Relaxed structures from a DFT study of an N vacancy near the interface of Si3N4 on Si(001)

They can include metastable forms and reference structures, such as a clean host or a free molecule. Learned potentials proposed many of the starting structures, and made any amorphous part.

A periodic cell (H18N71Si163, charge +1), relaxed in HSE06:
252
Lattice="11.5491 0 0 0 11.5491 0 0.5542 0.4135 28.1478" pbc="T T T"
N 8.288 8.684 0.026
N 6.891 3.576 0.081
N 11.463 5.056 0.088
H 0.134 6.033 0.234
H 7.892 6.854 0.237
N 6.594 10.786 0.177
N 4.069 3.946 0.457
N 4.144 0.264 0.55
Si 9.741 0.498 0.745
Si 6.85 9.255 0.732
Si 9.946 4.594 0.905
Si 9.794 8.489 0.995
Si 2.501 3.466 1.099
Si 5.648 3.827 1.228
Si 2.538 11.55 1.203
Si 2.712 7.718 1.305
Si 5.116 7.695 1.336
Si 5.612 11.558 1.406
Si 9.977 2.401 2.168
Si 2.124 5.636 2.333
Si 9.804 6.39 2.356
Si 5.877 5.818 2.538
Si 2.16 9.656 2.532
Si 9.706 10.249 2.476
Si 5.986 1.987 2.632
Si 2.264 1.825 2.679
Si 5.801 9.735 2.878
Si 8.069 2.172 3.705
Si 0.195 6.046 3.701
Si 0.198 2.158 3.762
Si 7.901 6.057 3.751
Si 0.134 9.888 3.789
Si 3.953 5.755 3.887
Si 7.921 9.828 3.951
Si 4.124 1.935 4.059
Si 3.85 9.652 4.148
Si 0.188 4.102 5.107
Si 7.937 4.083 5.106
Si 0.187 7.918 5.138
Si 0.189 0.238 5.184
Si 7.913 0.283 5.203
Si 7.873 7.866 5.242
Si 4.044 3.921 5.313
Si 3.971 7.664 5.316
Si 4.054 11.624 5.433
Si 9.834 4.059 6.511
Si 9.831 0.168 6.588
Si 2.063 4.025 6.566
Si 6.029 4.028 6.552
Si 2.037 7.849 6.608
Si 5.949 7.834 6.597
Si 9.831 7.855 6.554
Si 2.052 0.173 6.654
Si 6.036 0.172 6.666
Si 9.816 2.144 7.903
Si 9.822 5.944 7.936
Si 9.818 9.764 7.949
Si 2.068 2.131 7.964
Si 5.988 2.138 7.965
Si 2.067 5.929 7.955
Si 5.979 5.924 7.957
Si 2.081 9.762 7.973
Si 5.986 9.751 7.97
Si 4.023 2.147 9.29
Si 7.917 2.14 9.309
Si 11.703 2.13 9.325
Si 7.897 5.944 9.312
Si 11.722 5.931 9.332
Si 4.019 5.953 9.284
Si 7.896 9.733 9.339
Si 11.727 9.739 9.349
Si 4.032 9.77 9.303
Si 4.025 0.18 10.594
Si 7.897 0.178 10.603
Si 11.721 0.168 10.621
Si 11.729 4.047 10.722
Si 4.008 4.064 10.676
Si 7.887 4.058 10.71
Si 4.022 7.842 10.697
Si 7.878 7.814 10.74
Si 11.733 7.812 10.744
Si 5.955 0.217 11.924
Si 2.108 0.198 11.953
Si 5.921 4.08 12.042
Si 9.805 11.666 11.966
Si 2.116 4.073 12.089
Si 9.809 4.064 12.079
Si 2.123 7.826 12.119
Si 5.923 7.823 12.101
Si 9.803 7.78 12.107
Si 2.147 2.097 13.348
Si 5.885 2.122 13.314
Si 9.815 2.055 13.262
Si 2.071 9.85 13.328
Si 5.979 9.864 13.28
Si 9.798 9.754 13.356
Si 2.141 5.925 13.597
Si 5.885 5.907 13.56
Si 9.807 5.91 13.588
Si 7.862 2.018 14.522
Si 11.733 2.022 14.596
Si 4.043 10.012 14.569
Si 7.864 9.732 14.681
Si 11.707 9.778 14.719
Si 4.023 2.188 14.788
Si 7.816 5.838 14.919
Si 11.764 5.925 14.987
Si 4.024 5.918 15.113
Si 7.851 11.72 15.918
Si 4.109 8.214 15.977
Si 11.64 11.726 16.026
Si 4.003 0.271 16.119
Si 7.872 3.732 16.076
Si 11.724 3.791 16.098
Si 7.772 7.86 16.15
Si 11.835 7.98 16.254
Si 3.99 3.804 16.568
H 9.607 9.802 17.131
Si 9.68 0.675 17.286
Si 9.807 3.149 17.285
Si 9.737 8.312 17.317
Si 2.351 8.686 17.408
Si 6.021 11.696 17.37
Si 1.988 11.791 17.409
Si 5.899 8.525 17.464
Si 6.163 3.206 17.631
Si 1.807 3.318 17.746
N 6.078 10.13 18.159
N 2.102 10.25 18.267
N 6.255 1.545 18.434
N 1.635 1.65 18.482
N 2.764 7.441 18.559
N 5.645 7.385 18.749
H 6.364 6.672 18.807
N 9.82 3.999 18.868
N 6.649 4.324 18.923
H 11.579 7.178 18.888
H 6.804 10.097 18.883
N 1.34 4.531 18.959
N 4.018 5.108 19.433
Si 4.17 6.842 19.422
N 11.129 9.878 19.439
Si 9.934 11.146 19.404
Si 1.347 7.326 19.542
Si 8.228 4.049 19.64
Si 9.819 8.707 19.632
Si 11.33 4.26 19.782
Si 1.238 10.147 19.8
Si 0.794 1.375 20.047
N 8.765 10.072 20.148
N 10.687 0.876 20.194
Si 6.409 1.68 20.19
Si 5.376 4.307 20.173
Si 2.484 4.902 20.281
H 10.063 1.65 20.387
N 7.843 2.582 20.556
N 1.61 8.722 20.557
N 5.119 2.712 20.694
N 0.52 2.934 20.67
N 1.731 6.328 20.828
N 1.593 11.539 20.809
H 3.97 10.238 20.897
N 9.287 7.752 21.006
H 6.144 8.674 21.023
N 8.39 5.004 21.069
N 4.142 7.186 21.199
N 10.92 5.059 21.315
N 5.981 0.557 21.482
H 6.574 5.785 21.549
Si 2.557 7.717 21.543
N 5.81 5.13 21.62
Si 8.351 9.209 21.618
Si 9.53 6.14 21.719
N 6.623 9.222 21.734
N 3.132 4.403 21.831
Si 8.324 3.519 21.94
N 3.977 10.407 21.902
Si 4.885 1.79 22.137
Si 11.252 3.477 22.054
Si 4.344 5.73 22.223
Si 2.646 11.492 22.235
N 9.803 2.706 22.343
Si 5.694 10.572 22.284
N 3.167 1.596 22.36
H 11.433 8.459 22.442
Si 2.525 3.138 22.845
H 10.978 11.589 22.816
N 11.197 7.763 23.141
N 2.348 8.1 23.12
N 0.838 3.086 23.234
N 8.962 9.51 23.258
N 8.986 6.434 23.442
N 7.971 3.697 23.631
N 5.451 2.001 23.793
N 2.076 10.868 23.815
N 10.86 11.539 23.826
N 8.228 0.895 23.868
Si 9.113 2.359 23.861
N 4.412 5.949 23.945
Si 9.704 8.023 23.913
Si 1.088 7.396 23.97
N 6.041 10.796 23.993
N 1.505 5.79 24.116
Si 9.215 11.033 24.203
H 4.362 7.896 24.348
Si 2.622 9.267 24.316
Si 6.585 0.844 24.424
N 3.135 3.546 24.378
Si 8.116 5.236 24.423
H 0.772 5.202 24.496
Si 2.99 5.233 24.741
N 4.24 8.827 24.743
Si 11.969 2.79 24.847
Si 0.772 11.565 24.767
N 10.261 2.586 25.037
Si 4.502 2.768 25.043
Si 5.802 5.552 24.985
N 1.335 8.456 25.323
Si 5.588 9.71 25.277
N 1.264 1.517 25.535
N 10.007 8.391 25.631
N 5.316 4.079 25.78
N 11.913 4.15 25.9
N 8.765 10.803 25.881
N 8.948 4.922 25.956
N 6.961 8.723 26.054
N 11.846 10.739 26.137
N 6.578 1.011 26.174
Si 10.235 3.824 26.179
Si 11.586 9.06 26.245
N 3.926 1.701 26.279
Si 8.647 9.187 26.392
N 2.91 5.354 26.487
N 5.45 6.39 26.53
N 4.827 10.541 26.553
Si 2.313 1.731 26.904
H 4.034 10.047 26.934
Si 8.022 0.422 26.986
Si 5.043 0.612 26.962
Si 4.534 5 27.023
Si 1.457 4.614 27.116
Si 6.511 7.486 27.185
H 10.15 3.328 27.555
Si 8.554 5.146 27.65
N 9.077 1.354 27.843
N 7.847 6.67 27.84
Si 12.001 11.092 27.8
N 2.085 3.206 27.895
H 2.909 8.289 28.015
N 11.623 9.273 28.021
N 2.035 11.902 27.972
H 7.776 3.025 28.124

A periodic cell (H36N143Si326, net moment 1 μB), relaxed in HSE06:
505
Lattice="11.5491 11.5491 0 -11.5491 11.5491 0 0.5542 0.4135 28.1478" pbc="T T T"
Si -4.994 8.935 0.019
H -4.321 14.105 0.021
H 7.23 14.118 0.008
N 6.886 15.085 0.049
N -0.078 5.029 0.074
Si 6.562 8.989 0.074
N -5.001 10.622 0.113
N 6.552 10.676 0.149
N -4.647 15.073 0.102
N -0.132 16.589 0.122
H -3.669 18.431 0.078
H 0.145 6.001 0.247
H 0.141 17.542 0.315
N -7.446 15.527 0.432
N 4.041 15.497 0.469
N -7.388 11.761 0.56
N 4.151 11.801 0.594
Si -1.839 11.995 0.8
Si 9.716 12.026 0.803
Si -1.572 4.558 0.95
Si -1.831 8.468 0.963
Si -1.618 16.123 0.978
Si -1.825 20.047 0.985
Si 2.544 3.49 1.107
Si 2.481 15.024 1.144
Si -8.996 11.531 1.232
Si 2.543 11.535 1.25
Si -5.886 15.362 1.249
Si 5.647 15.363 1.213
Si 2.834 7.738 1.359
Si -5.903 11.407 1.403
Si 5.637 11.443 1.435
Si 2.821 19.28 1.354
Si -6.334 7.836 1.556
Si 5.224 7.853 1.581
Si -1.563 2.384 2.216
Si -1.585 13.921 2.206
Si 2.152 5.667 2.343
Si -1.754 6.385 2.359
Si 2.132 17.216 2.357
Si -1.775 17.953 2.382
Si -5.656 5.813 2.511
Si -1.914 10.202 2.485
Si 9.643 10.231 2.499
Si -5.65 17.372 2.533
Si -9.38 9.653 2.585
Si 2.171 9.652 2.591
Si -5.56 13.459 2.587
Si 5.994 13.489 2.59
Si -9.255 13.383 2.68
Si 2.267 13.371 2.711
Si -5.827 9.682 2.931
Si 5.719 9.704 2.952
Si 0.202 6.058 3.696
Si -3.511 13.712 3.723
Si 8.047 13.723 3.725
Si 0.188 17.61 3.707
Si 0.226 2.162 3.778
Si -3.657 6.051 3.761
Si 0.102 9.887 3.772
Si 0.197 13.707 3.786
Si -3.663 17.61 3.789
Si 0.108 21.444 3.778
Si 3.977 5.78 3.9
Si 3.975 17.326 3.892
Si -3.72 9.852 3.956
Si 7.832 9.863 3.964
Si -7.401 13.481 4.064
Si 4.145 13.492 4.064
Si -7.702 9.742 4.223
Si 3.841 9.746 4.238
Si -3.614 4.087 5.119
Si 0.191 4.116 5.11
Si 0.175 7.928 5.141
Si -3.617 15.629 5.12
Si 0.18 15.663 5.115
Si 0.171 19.483 5.146
Si 0.178 0.24 5.194
Si -3.688 7.886 5.236
Si -3.651 11.823 5.228
Si 0.165 11.781 5.194
Si 7.9 11.834 5.232
Si 3.954 7.707 5.327
Si 7.859 7.899 5.252
Si -7.497 15.48 5.307
Si 4.048 15.485 5.31
Si 3.954 19.255 5.318
Si -7.543 11.674 5.502
Si 4.006 11.685 5.504
Si -1.714 4.064 6.516
Si -1.721 15.61 6.522
Si 2.068 4.037 6.567
Si -5.612 7.84 6.596
Si 5.934 7.846 6.606
Si -1.734 7.86 6.551
Si 2.024 7.852 6.618
Si -1.738 11.732 6.603
Si 9.818 11.74 6.6
Si -5.526 15.583 6.565
Si 2.062 15.587 6.567
Si 6.024 15.586 6.562
Si -1.735 19.415 6.56
Si 2.026 19.401 6.614
Si -5.533 11.739 6.687
Si 6.016 11.744 6.689
Si -9.532 11.758 6.696
Si 2.011 11.761 6.691
Si -1.735 2.158 7.919
Si -1.734 5.952 7.938
Si -1.738 13.702 7.921
Si -1.738 17.502 7.94
Si 2.041 2.16 7.991
Si -5.579 5.936 7.96
Si 2.056 5.937 7.963
Si 5.969 5.936 7.962
Si -9.48 9.771 7.978
Si -5.574 9.757 7.973
Si -1.741 9.769 7.951
Si 2.068 9.774 7.976
Si 5.973 9.763 7.978
Si 9.81 9.778 7.953
Si -5.571 13.699 7.984
Si 2.037 13.71 7.99
Si 5.978 13.704 7.984
Si 2.054 17.488 7.962
Si 0.163 5.935 9.339
Si -3.66 5.95 9.313
Si 4.01 5.96 9.288
Si -3.663 9.739 9.339
Si 7.887 9.745 9.34
Si -7.528 9.775 9.305
Si 4.019 9.779 9.306
Si -7.54 13.706 9.299
Si -3.64 13.701 9.32
Si 4.008 13.709 9.297
Si 7.91 13.705 9.318
Si -3.662 17.5 9.315
Si 0.161 17.484 9.338
Si 4.01 17.509 9.286
Si 0.138 2.154 9.351
Si 0.168 9.747 9.352
Si 0.135 13.702 9.351
Si 0.168 21.297 9.354
Si -7.533 11.734 10.596
Si -3.659 11.732 10.603
Si 0.166 11.725 10.626
Si 4.016 11.738 10.595
Si 7.89 11.738 10.604
Si 11.714 11.727 10.627
Si -3.67 4.07 10.718
Si 0.164 4.063 10.744
Si 3.998 4.072 10.683
Si -3.677 7.82 10.741
Si 0.177 7.819 10.748
Si 4.014 7.85 10.7
Si 7.87 7.823 10.74
Si -3.671 15.617 10.717
Si 0.165 15.612 10.742
Si 3.997 15.624 10.683
Si 0.175 19.368 10.747
Si 4.014 19.397 10.7
Si -5.6 11.768 11.923
Si 5.948 11.775 11.922
Si -1.751 11.668 11.965
Si 9.797 11.675 11.967
Si -9.448 11.751 11.956
Si 2.103 11.755 11.955
Si -5.637 15.633 12.044
Si 5.913 15.636 12.045
Si -1.754 4.073 12.093
Si 2.108 4.079 12.096
Si -5.632 7.827 12.1
Si -1.753 7.783 12.108
Si 2.118 7.831 12.122
Si 5.917 7.831 12.1
Si -1.754 15.621 12.09
Si 2.108 15.629 12.097
Si -1.756 19.335 12.108
Si 2.116 19.378 12.12
Si -5.572 9.866 13.278
Si 2.072 9.858 13.329
Si 5.975 9.872 13.276
Si -1.74 13.605 13.261
Si 9.804 13.61 13.269
Si -5.667 13.672 13.312
Si 5.88 13.677 13.315
Si 2.068 21.401 13.328
Si 2.141 2.1 13.35
Si -1.754 9.756 13.355
Si 9.792 9.761 13.353
Si 2.146 13.652 13.352
Si -1.75 5.917 13.596
Si 2.136 5.93 13.6
Si 5.879 5.912 13.559
Si -1.751 17.467 13.59
Si 2.135 17.48 13.602
Si 5.88 17.462 13.564
Si -3.69 13.563 14.52
Si 7.851 13.571 14.53
Si 0.175 2.022 14.594
Si -7.508 10.009 14.565
Si 4.044 10.022 14.569
Si 0.179 13.57 14.59
Si -3.686 9.73 14.678
Si 7.86 9.742 14.676
Si 0.158 9.778 14.714
Si 0.152 21.326 14.714
Si -7.529 13.733 14.784
Si 4.023 13.742 14.792
Si -3.739 5.842 14.925
Si -3.74 17.391 14.917
Si 0.21 5.922 14.988
Si 0.205 17.473 14.985
Si 4.021 5.921 15.109
Si 4.02 17.469 15.113
Si -3.697 11.715 15.915
Si 7.842 11.723 15.924
Si -7.444 8.212 15.973
Si 4.109 8.219 15.967
Si 0.094 11.726 16.02
Si 11.636 11.723 16.02
Si 0.167 3.787 16.1
Si 7.768 7.867 16.138
Si -7.547 11.815 16.115
Si 4.011 11.829 16.126
Si -3.679 15.28 16.068
Si 0.17 15.337 16.091
Si 7.859 15.285 16.084
Si -3.779 7.862 16.154
Si 0.287 7.978 16.245
Si 0.273 19.526 16.247
Si -7.558 15.348 16.562
Si 3.991 15.354 16.576
H -1.93 9.804 17.126
H 9.599 9.805 17.131
Si -1.756 3.147 17.284
Si -1.805 8.314 17.308
Si -1.864 12.223 17.281
Si 9.678 12.226 17.282
Si -1.745 14.695 17.279
Si -1.822 19.864 17.311
Si 5.901 8.528 17.449
Si 2.352 8.683 17.395
Si -5.529 11.686 17.362
Si 6.024 11.702 17.391
Si -9.565 11.778 17.396
Si 1.991 11.79 17.4
Si 2.34 20.22 17.395
Si -5.655 8.517 17.463
Si -5.383 14.745 17.616
Si 1.811 3.303 17.731
Si 6.164 14.76 17.655
Si 1.803 14.861 17.733
N -5.471 10.123 18.159
N 6.077 10.127 18.166
N -9.455 10.236 18.254
N 2.117 10.249 18.257
N -5.282 13.084 18.422
N 1.629 1.633 18.472
N 2.772 7.437 18.544
N 6.274 13.097 18.467
N 1.634 13.195 18.478
N 2.756 18.97 18.542
N -5.916 7.375 18.748
N 5.652 7.367 18.714
H -5.19 6.669 18.819
H 6.38 6.663 18.78
N -1.742 3.986 18.873
N 1.342 4.518 18.941
H 0.046 7.202 18.9
H -4.731 10.092 18.867
H 6.805 10.086 18.886
N -1.733 15.54 18.866
N -4.898 15.861 18.91
N 1.326 16.071 18.944
H 0.019 18.709 18.863
N 6.65 15.877 18.953
N 4.02 5.091 19.407
Si 4.183 6.825 19.392
N -0.394 9.88 19.436
Si -1.597 11.145 19.395
Si 9.924 11.144 19.398
N 4.011 16.639 19.442
Si 4.158 18.375 19.414
N -0.433 21.422 19.43
Si 1.368 7.341 19.547
Si 1.335 18.855 19.518
Si -1.701 8.706 19.617
Si -3.323 15.592 19.638
Si -1.748 20.255 19.626
Si -3.319 4.058 19.676
Si -0.212 4.234 19.754
Si 1.265 10.151 19.795
Si -0.227 15.8 19.78
Si 1.228 21.682 19.783
Si 0.789 1.353 20.037
Si 0.802 12.923 20.047
N -2.767 10.066 20.127
N 8.75 10.074 20.14
Si -6.177 15.828 20.15
N -0.851 12.417 20.2
N 10.678 12.408 20.21
Si -5.132 13.215 20.178
Si 6.417 13.243 20.228
Si 5.37 15.852 20.196
Si 2.484 4.896 20.255
Si 2.462 16.428 20.268
H -1.475 13.183 20.425
H 10.063 13.189 20.404
N 1.594 20.253 20.534
N 0.511 2.91 20.647
N 1.658 8.735 20.559
N -3.712 14.132 20.556
N 7.831 14.166 20.622
N -6.434 14.232 20.674
N 5.11 14.259 20.715
N 0.525 14.482 20.671
N 1.762 6.334 20.819
N -9.957 11.517 20.795
N 1.613 11.54 20.807
N 1.713 17.86 20.808
H -7.561 10.231 20.87
H 4.014 10.244 20.905
N -2.223 7.75 20.987
H -5.37 8.671 20.99
N -2.278 19.305 21.003
N -3.146 5.04 21.091
H 6.112 8.658 21.097
N -3.161 16.555 21.062
N 4.179 7.166 21.165
N 4.119 18.715 21.188
N -0.587 5.053 21.263
N -0.634 16.6 21.312
Si 2.608 7.72 21.532
N -5.555 12.083 21.465
N 5.998 12.124 21.525
H -4.978 17.296 21.527
Si 2.534 19.25 21.523
H -5.029 5.795 21.612
Si -3.17 9.202 21.599
Si 8.346 9.22 21.619
N -5.74 16.638 21.599
Si -1.938 6.138 21.684
N -4.9 9.208 21.715
N 5.774 16.665 21.664
Si -2.022 17.69 21.718
N 3.128 4.373 21.791
N 6.623 9.235 21.762
N 3.086 15.923 21.82
N -7.56 10.385 21.878
N 4.002 10.409 21.911
Si -3.23 15.073 21.942
Si -0.283 3.476 22.037
Si 8.323 15.128 21.998
Si -6.655 13.311 22.123
Si -0.304 15.017 22.055
Si 4.338 5.694 22.18
Si -8.896 11.467 22.218
Si 2.662 11.482 22.239
Si 4.887 13.352 22.171
Si 4.273 17.251 22.211
Si -5.841 10.55 22.267
Si 5.709 10.59 22.318
N -8.372 13.117 22.336
N -1.752 14.244 22.327
N -1.745 2.761 22.38
N 3.172 13.132 22.373
H -0.106 20.058 22.414
H 0.082 8.682 22.462
Si 2.537 3.112 22.816
H -0.511 11.572 22.816
H 11.018 11.566 22.811
Si 2.494 14.659 22.846
N -0.202 7.917 23.061
N 2.457 8.085 23.12
N -0.356 19.349 23.093
N 2.331 19.621 23.102
N 0.855 3.06 23.202
N -2.547 9.51 23.227
N 0.812 14.598 23.242
N 8.957 9.544 23.255
N -2.254 6.406 23.416
N -2.548 17.993 23.438
N -3.557 15.254 23.632
N 8.021 15.351 23.709
Si -1.697 8.058 23.827
N -9.464 10.842 23.792
N 2.11 10.849 23.817
N -0.646 11.523 23.823
N 10.887 11.539 23.819
N -3.316 12.428 23.834
N -6.099 13.512 23.782
N 5.441 13.585 23.83
Si -2.441 13.9 23.849
N 4.384 5.902 23.888
Si 1.162 7.411 23.942
N 8.233 12.506 23.887
Si 9.137 13.966 23.913
N 4.217 17.495 23.918
Si -1.839 19.597 23.883
N -5.493 10.772 23.982
N 6.057 10.833 24.03
Si 1.056 18.945 23.952
N 1.494 5.785 24.085
N 1.362 17.316 24.123
Si -2.3 11.041 24.179
Si 9.232 11.088 24.198
Si 2.687 9.258 24.324
H 4.378 19.448 24.251
Si 2.624 20.791 24.293
N 3.135 3.514 24.354
H 4.45 7.894 24.357
Si -4.948 12.373 24.421
N 3.077 15.071 24.384
Si -3.44 16.812 24.447
H 0.754 5.234 24.508
Si -3.141 5.316 24.482
Si 6.594 12.444 24.464
H 0.612 16.79 24.56
Si 2.975 5.206 24.718
N -7.292 8.815 24.673
N 4.31 8.821 24.75
Si 0.483 2.769 24.826
Si 0.81 11.55 24.783
Si 2.835 16.743 24.756
Si 0.8 23.102 24.769
N -4.5 6.27 24.901
Si 0.404 14.307 24.865
Si -5.779 16.993 24.879
N -1.303 14.077 25.038
Si -7.06 14.268 25.038
Si 5.492 17.182 25.02
N -1.224 2.555 25.063
Si 4.459 14.339 25.078
N 1.423 8.435 25.325
Si -6.008 9.735 25.267
Si 5.558 9.792 25.324
N 1.359 19.988 25.309
N 1.312 1.495 25.524
N -1.431 8.386 25.55
N 1.273 13.052 25.555
N -1.48 19.963 25.581
N -6.233 15.569 25.757
N 5.222 15.687 25.795
N 0.463 4.118 25.881
N -2.726 10.809 25.853
N 8.823 10.872 25.881
N 0.316 15.649 25.938
N -2.402 4.895 26.015
N -2.616 16.425 25.973
N 0.361 10.712 26.15
N 0.346 22.279 26.146
Si -1.18 3.761 26.245
N -4.963 12.508 26.164
N 6.574 12.574 26.206
Si -1.358 15.302 26.197
N -4.561 8.815 26.277
N 6.989 8.905 26.339
Si 0.127 9.037 26.256
N -7.612 13.218 26.286
N 3.917 13.282 26.327
Si 0.093 20.607 26.261
N 5.473 6.376 26.381
Si -2.72 9.199 26.35
Si 8.825 9.271 26.396
N 2.944 5.352 26.459
Si -4.776 7.053 26.45
Si 6.947 7.125 26.471
N -6.783 10.53 26.529
N 2.8 16.878 26.494
N 4.749 10.599 26.554
N 5.189 18.062 26.564
Si -9.218 13.262 26.928
Si 4.577 5.009 26.988
H -7.526 10.007 26.968
H 4.017 10.07 27.005
Si -3.541 11.909 27.022
Si -6.495 12.137 26.99
Si 5.038 12.201 27.024
Si 2.299 13.273 26.954
Si 1.51 4.602 27.124
Si 8.002 11.969 27.053
Si 4.431 16.61 27.072
Si 1.39 16.126 27.165
H -1.205 3.263 27.623
H -1.482 14.803 27.567
Si -2.943 5.082 27.682
N -3.756 6.571 27.7
Si -2.969 16.634 27.7
Si 0.45 11.074 27.828
N -3.741 18.151 27.835
Si 0.446 22.644 27.823
N 2.133 3.202 27.902
N -2.516 12.843 27.902
N 9.036 12.909 27.918
N 2.05 14.739 27.944
N 0.054 9.251 28.022
N -9.517 11.9 28
N 2.033 11.892 28.01
N 0.045 20.825 28.026
H -3.169 7.31 28.075
H 3.022 8.328 28.071
N -2.708 8.985 28.059
N 8.842 9.042 28.099
H 2.992 19.871 28.072
